Relaxed structures from a DFT study of MoF6 adsorbed on bare Ge(100), with buckled dimers (p(2×2))

They can include metastable forms and reference structures, such as a clean host or a free molecule. Learned potentials proposed many of the starting structures, and made any amorphous part.

A slab (F6Ge56H16Mo), relaxed in r2SCAN+rVV10 with the first 32 atoms held:
79
Lattice="11.3135 0 0 0 11.3135 0 0 0 31" pbc="T T F"
H 3.683 0.842 5.007
H 9.322 0.855 5
H 4.815 1.974 5.007
H 10.459 1.992 5
H 0.855 3.665 5
H 6.498 3.683 5.007
H 1.992 4.802 5
H 7.63 4.815 5.007
H 3.665 6.511 5
H 9.34 6.498 5.007
H 4.802 7.649 5
H 10.472 7.63 5.007
H 0.842 9.34 5.007
H 6.511 9.322 5
H 1.974 10.472 5.007
H 7.649 10.459 5
Ge 2.828 0 5.938
Ge 8.485 0 5.938
Ge 0 2.828 5.938
Ge 5.657 2.828 5.938
Ge 2.828 5.657 5.938
Ge 8.485 5.657 5.938
Ge 0 8.485 5.938
Ge 5.657 8.485 5.938
Ge 1.414 1.414 7.353
Ge 7.071 1.414 7.353
Ge 4.243 4.243 7.353
Ge 9.899 4.243 7.353
Ge 1.414 7.071 7.353
Ge 7.071 7.071 7.353
Ge 4.243 9.899 7.353
Ge 9.899 9.899 7.353
Ge 11.29 0.025 8.754
Ge 8.525 2.788 8.766
Ge 2.787 2.865 8.758
Ge 0.016 5.648 8.763
Ge 5.654 5.658 8.768
Ge 2.876 8.435 8.758
Ge 8.451 8.528 8.755
Ge 5.666 11.3 8.761
Ge 1.426 9.891 10.048
Ge 4.237 1.446 10.086
Ge 7.099 4.217 10.105
Ge 9.869 7.078 10.084
Ge 7.071 9.927 10.25
Ge 9.914 1.402 10.275
Ge 1.385 4.244 10.258
Ge 4.261 7.042 10.264
Ge 2.804 0.005 11.435
Ge 11.303 8.526 11.437
Ge 5.636 2.841 11.493
Ge 8.479 5.677 11.493
Ge 8.465 0.03 11.742
Ge 11.285 2.845 11.749
Ge 2.846 5.602 11.706
Ge 5.715 8.456 11.679
Ge 1.336 7.105 12.941
Ge 4.222 9.942 12.929
Ge 1.572 1.458 13.063
Ge 7.113 1.619 13.103
Ge 4.241 4.082 13.07
Ge 9.689 4.195 13.111
Ge 7.207 7.055 13.051
Ge 9.824 9.731 13.068
Ge 4.966 0.758 13.848
Ge 10.522 6.351 13.867
Ge 0.583 10.705 13.911
F 4.164 7.049 14.036
Ge 6.197 5.112 14.172
Ge 2.399 8.943 14.202
Ge 3.254 2.409 14.686
Ge 8.852 8.059 14.685
Ge 7.999 3.304 14.796
F 2.932 5.55 15.584
F 5.493 5.892 15.746
F 4.978 8.567 15.804
Mo 3.675 7.226 15.893
F 2.055 7.633 16.709
F 4.24 7.127 17.642

A slab (F6Ge56H16Mo), relaxed in r2SCAN+rVV10 with the first 32 atoms held:
79
Lattice="11.3135 0 0 0 11.3135 0 0 0 31" pbc="T T F"
H 3.683 0.842 5.007
H 9.322 0.855 5
H 4.815 1.974 5.007
H 10.459 1.992 5
H 0.855 3.665 5
H 6.498 3.683 5.007
H 1.992 4.802 5
H 7.63 4.815 5.007
H 3.665 6.511 5
H 9.34 6.498 5.007
H 4.802 7.649 5
H 10.472 7.63 5.007
H 0.842 9.34 5.007
H 6.511 9.322 5
H 1.974 10.472 5.007
H 7.649 10.459 5
Ge 2.828 0 5.938
Ge 8.485 0 5.938
Ge 0 2.828 5.938
Ge 5.657 2.828 5.938
Ge 2.828 5.657 5.938
Ge 8.485 5.657 5.938
Ge 0 8.485 5.938
Ge 5.657 8.485 5.938
Ge 1.414 1.414 7.353
Ge 7.071 1.414 7.353
Ge 4.243 4.243 7.353
Ge 9.899 4.243 7.353
Ge 1.414 7.071 7.353
Ge 7.071 7.071 7.353
Ge 4.243 9.899 7.353
Ge 9.899 9.899 7.353
Ge 11.305 0.01 8.76
Ge 8.51 2.792 8.761
Ge 2.794 2.864 8.76
Ge 0.003 5.655 8.763
Ge 5.644 5.664 8.762
Ge 2.864 8.45 8.755
Ge 8.447 8.525 8.767
Ge 5.685 11.295 8.757
Ge 4.239 1.415 10.071
Ge 7.084 4.229 10.106
Ge 9.882 7.096 10.103
Ge 1.414 9.859 10.088
Ge 9.902 1.396 10.244
Ge 1.4 4.267 10.246
Ge 4.264 7.065 10.244
Ge 7.066 9.919 10.275
Ge 2.853 11.294 11.429
Ge 5.633 2.812 11.485
Ge 8.488 5.651 11.491
Ge 11.286 8.501 11.5
Ge 11.277 2.86 11.674
Ge 2.792 5.713 11.692
Ge 5.657 8.481 11.717
Ge 8.513 11.306 11.74
Ge 1.425 1.32 12.898
Ge 7.121 1.57 13.045
Ge 4.292 4.271 13.025
Ge 4.073 9.843 13.037
Ge 9.772 4.233 13.08
Ge 7.249 7.147 13.073
Ge 1.445 7.26 13.081
Ge 9.903 9.761 13.099
Ge 6.461 4.993 13.859
Ge 10.63 6.376 13.86
Ge 5.172 0.476 14.001
Ge 3.386 2.222 14.006
Ge 0.655 10.658 14.108
Ge 8.088 3.243 14.675
Ge 8.941 8.066 14.7
Ge 2.439 8.908 14.721
F 0.217 2.852 15.541
F 0.241 0.19 15.76
F 2.83 2.497 15.77
Mo 1.049 1.846 16.841
F 2.203 0.59 17.46
F 10.845 1.507 17.846
F 1.572 3.287 17.885

A slab (F6Ge56H16Mo), relaxed in r2SCAN+rVV10 with the first 32 atoms held:
79
Lattice="11.3135 0 0 0 11.3135 0 0 0 31" pbc="T T F"
H 3.683 0.842 5.007
H 9.322 0.855 5
H 4.815 1.974 5.007
H 10.459 1.992 5
H 0.855 3.665 5
H 6.498 3.683 5.007
H 1.992 4.802 5
H 7.63 4.815 5.007
H 3.665 6.511 5
H 9.34 6.498 5.007
H 4.802 7.649 5
H 10.472 7.63 5.007
H 0.842 9.34 5.007
H 6.511 9.322 5
H 1.974 10.472 5.007
H 7.649 10.459 5
Ge 2.828 0 5.938
Ge 8.485 0 5.938
Ge 0 2.828 5.938
Ge 5.657 2.828 5.938
Ge 2.828 5.657 5.938
Ge 8.485 5.657 5.938
Ge 0 8.485 5.938
Ge 5.657 8.485 5.938
Ge 1.414 1.414 7.353
Ge 7.071 1.414 7.353
Ge 4.243 4.243 7.353
Ge 9.899 4.243 7.353
Ge 1.414 7.071 7.353
Ge 7.071 7.071 7.353
Ge 4.243 9.899 7.353
Ge 9.899 9.899 7.353
Ge 11.302 0.01 8.754
Ge 8.52 2.798 8.754
Ge 2.791 2.865 8.769
Ge 0.018 5.638 8.761
Ge 5.646 5.668 8.754
Ge 2.859 8.45 8.754
Ge 8.457 8.513 8.763
Ge 5.66 11.31 8.768
Ge 4.221 1.436 10.116
Ge 7.083 4.231 10.083
Ge 9.894 7.075 10.093
Ge 1.426 9.886 10.084
Ge 9.922 1.41 10.236
Ge 4.247 7.048 10.237
Ge 7.061 9.91 10.248
Ge 1.399 4.257 10.273
Ge 5.67 2.838 11.491
Ge 8.504 5.625 11.46
Ge 0.031 8.465 11.46
Ge 2.819 11.3 11.491
Ge 8.465 0.04 11.68
Ge 11.302 2.818 11.723
Ge 2.839 5.666 11.723
Ge 5.618 8.505 11.68
Ge 7.061 6.981 12.977
Ge 9.989 9.909 12.976
Ge 1.568 1.458 13.072
Ge 7.105 1.566 13.076
Ge 4.2 4.088 13.072
Ge 9.712 4.176 13.054
Ge 1.481 7.256 13.054
Ge 4.092 9.865 13.077
Ge 4.963 0.694 13.818
Ge 6.343 4.856 13.908
Ge 0.8 10.627 13.905
Ge 10.852 6.117 14.019
Ge 9.071 7.9 14.021
Ge 3.281 2.375 14.675
Ge 8.086 3.216 14.739
Ge 2.44 8.885 14.738
F 11.126 5.834 15.846
F 8.71 8.264 15.809
F 8.631 5.813 16.758
F 11.16 8.325 16.76
Mo 9.906 7.058 17.175
F 10.865 6.086 18.431
F 8.926 8.046 18.403

A slab (F6Ge56H16Mo), relaxed in r2SCAN+rVV10 with the first 32 atoms held:
79
Lattice="11.3135 0 0 0 11.3135 0 0 0 31" pbc="T T F"
H 3.683 0.842 5.007
H 9.322 0.855 5
H 4.815 1.974 5.007
H 10.459 1.992 5
H 0.855 3.665 5
H 6.498 3.683 5.007
H 1.992 4.802 5
H 7.63 4.815 5.007
H 3.665 6.511 5
H 9.34 6.498 5.007
H 4.802 7.649 5
H 10.472 7.63 5.007
H 0.842 9.34 5.007
H 6.511 9.322 5
H 1.974 10.472 5.007
H 7.649 10.459 5
Ge 2.828 0 5.938
Ge 8.485 0 5.938
Ge 0 2.828 5.938
Ge 5.657 2.828 5.938
Ge 2.828 5.657 5.938
Ge 8.485 5.657 5.938
Ge 0 8.485 5.938
Ge 5.657 8.485 5.938
Ge 1.414 1.414 7.353
Ge 7.071 1.414 7.353
Ge 4.243 4.243 7.353
Ge 9.899 4.243 7.353
Ge 1.414 7.071 7.353
Ge 7.071 7.071 7.353
Ge 4.243 9.899 7.353
Ge 9.899 9.899 7.353
Ge 11.305 0.013 8.76
Ge 8.501 2.8 8.759
Ge 2.799 2.859 8.76
Ge 0.017 5.642 8.759
Ge 5.632 5.675 8.762
Ge 2.868 8.454 8.759
Ge 8.452 8.519 8.765
Ge 5.685 11.287 8.763
Ge 4.239 1.416 10.079
Ge 7.085 4.254 10.094
Ge 9.889 7.075 10.085
Ge 1.413 9.867 10.09
Ge 9.895 1.399 10.235
Ge 1.419 4.265 10.254
Ge 4.26 7.076 10.263
Ge 7.055 9.896 10.28
Ge 5.613 2.84 11.477
Ge 8.44 5.717 11.472
Ge 11.289 8.483 11.473
Ge 2.859 11.303 11.465
Ge 11.287 2.848 11.663
Ge 2.814 5.692 11.725
Ge 8.527 11.284 11.71
Ge 5.689 8.443 11.761
Ge 1.413 1.339 12.971
Ge 7.072 1.499 12.992
Ge 9.837 4.334 13.003
Ge 4.439 4.381 13.061
Ge 7.157 6.98 13.127
Ge 1.447 7.26 13.073
Ge 9.887 9.721 13.063
Ge 4.05 9.786 13.053
Ge 5.044 0.536 13.853
Ge 3.409 2.333 13.88
Ge 10.591 6.473 13.857
F 9.953 1.508 14.095
Ge 7.773 3.589 14.12
Ge 0.637 10.593 14.089
Ge 6.045 5.368 14.729
Ge 8.849 8.085 14.667
Ge 2.426 8.875 14.753
F 8.5 0.111 15.706
F 0.034 0.07 15.863
F 8.497 2.88 15.855
Mo 9.838 1.382 16.009
F 11.131 2.708 15.992
F 9.551 1.077 17.813

A slab (F6Ge56H16Mo, net moment 2 μB), relaxed in r2SCAN+rVV10 with the first 32 atoms held:
79
Lattice="11.3135 0 0 0 11.3135 0 0 0 31" pbc="T T F"
H 3.683 0.842 5.007
H 9.322 0.855 5
H 4.815 1.974 5.007
H 10.459 1.992 5
H 0.855 3.665 5
H 6.498 3.683 5.007
H 1.992 4.802 5
H 7.63 4.815 5.007
H 3.665 6.511 5
H 9.34 6.498 5.007
H 4.802 7.649 5
H 10.472 7.63 5.007
H 0.842 9.34 5.007
H 6.511 9.322 5
H 1.974 10.472 5.007
H 7.649 10.459 5
Ge 2.828 0 5.938
Ge 8.485 0 5.938
Ge 0 2.828 5.938
Ge 5.657 2.828 5.938
Ge 2.828 5.657 5.938
Ge 8.485 5.657 5.938
Ge 0 8.485 5.938
Ge 5.657 8.485 5.938
Ge 1.414 1.414 7.353
Ge 7.071 1.414 7.353
Ge 4.243 4.243 7.353
Ge 9.899 4.243 7.353
Ge 1.414 7.071 7.353
Ge 7.071 7.071 7.353
Ge 4.243 9.899 7.353
Ge 9.899 9.899 7.353
Ge 11.305 0.01 8.76
Ge 8.51 2.791 8.759
Ge 2.795 2.863 8.761
Ge 0.002 5.656 8.764
Ge 5.644 5.664 8.761
Ge 2.866 8.446 8.753
Ge 8.447 8.524 8.768
Ge 5.686 11.295 8.757
Ge 4.24 1.414 10.071
Ge 7.082 4.228 10.101
Ge 9.879 7.095 10.107
Ge 1.415 9.855 10.081
Ge 9.901 1.397 10.243
Ge 1.4 4.267 10.246
Ge 4.265 7.064 10.247
Ge 7.066 9.92 10.277
Ge 2.854 11.284 11.42
Ge 5.639 2.813 11.485
Ge 8.487 5.643 11.492
Ge 11.286 8.504 11.5
Ge 11.279 2.858 11.672
Ge 2.792 5.711 11.696
Ge 5.657 8.482 11.72
Ge 8.513 11.309 11.741
Ge 1.432 1.317 12.882
Ge 7.129 1.582 13.048
Ge 4.293 4.265 13.03
Ge 4.067 9.842 13.038
Ge 9.774 4.226 13.084
Ge 7.25 7.145 13.072
Ge 1.446 7.263 13.082
Ge 9.911 9.77 13.098
Ge 6.463 4.992 13.877
Ge 10.63 6.374 13.854
Ge 5.173 0.481 13.992
Ge 3.38 2.219 14.016
Ge 0.657 10.673 14.126
Ge 8.097 3.241 14.689
Ge 8.945 8.069 14.695
Ge 2.436 8.912 14.729
F 0.256 2.795 15.385
F 0.235 0.19 15.77
F 2.822 2.444 15.778
Mo 0.99 1.897 16.854
F 2.148 0.61 17.475
F 10.767 1.634 17.846
F 1.456 3.378 17.867
